Relaxed point defects in IrAlCl6 (Fdd2)

Each is one defect in a periodic cell, named by the atoms that it adds and removes. Nearby atoms may have rearranged, and its site needn't be the most stable one. Unless it was free, the lattice is the bulk crystal's, which may come from another functional.

Ir in place of one Cl atom (Al6Cl35Ir7, charge -3, atomic moments summing to 0.9 μB), loosely relaxed in r2SCAN+rVV10:
48
Lattice="0 -9.7931 0 0 -4.8965 10.294 -10.4134 -4.8965 0" pbc="T T T"
Cl -8.904 -4.937 0.035
Cl -1.681 -9.793 0.125
Ir -6.953 -9.811 1.629
Cl -7.016 -12.162 1.729
Cl -6.912 -7.462 1.663
Cl -10.361 -12.339 1.838
Ir -0.032 -9.786 1.79
Cl -3.585 -7.163 1.829
Ir -3.432 -4.807 1.761
Cl -3.386 -12.253 1.911
Cl -0.059 -2.338 1.923
Cl -8.659 -9.924 3.248
Cl -5.253 -9.627 3.247
Cl -8.715 -14.557 3.361
Al -5.34 -7.266 3.432
Cl -5.433 -5.042 3.42
Cl -1.8 -4.741 3.443
Al -8.62 -12.24 3.46
Al -1.754 -12.24 3.52
Cl -1.672 -9.898 3.471
Cl -7.023 -7.449 4.927
Cl -6.996 -12.211 4.98
Cl -10.276 -12.185 5.072
Cl -3.696 -7.362 5.054
Cl -3.332 -12.14 5.195
Cl -0.138 -2.563 5.175
Cl -5.319 -14.757 6.936
Cl -8.638 -14.697 6.896
Ir -8.825 -12.335 6.906
Ir -1.707 -12.231 6.924
Cl -1.6 -9.864 6.947
Ir -5.221 -7.324 6.857
Cl -5.007 -9.671 7.012
Cl -8.853 -10.008 7.075
Cl -1.782 -4.797 7.06
Ir -0.417 -7.775 8.446
Cl -3.109 -7.391 8.393
Cl -6.893 -17.03 8.499
Al -6.989 -14.737 8.489
Cl -7.111 -12.432 8.504
Cl -0.047 -12.443 8.541
Cl -3.303 -11.969 8.628
Al -3.286 -9.639 8.59
Al -0.15 -5.46 8.65
Cl -1.527 -9.417 10.096
Cl -8.564 -14.787 10.219
Cl -5.364 -14.66 10.199
Cl -4.908 -9.646 10.225
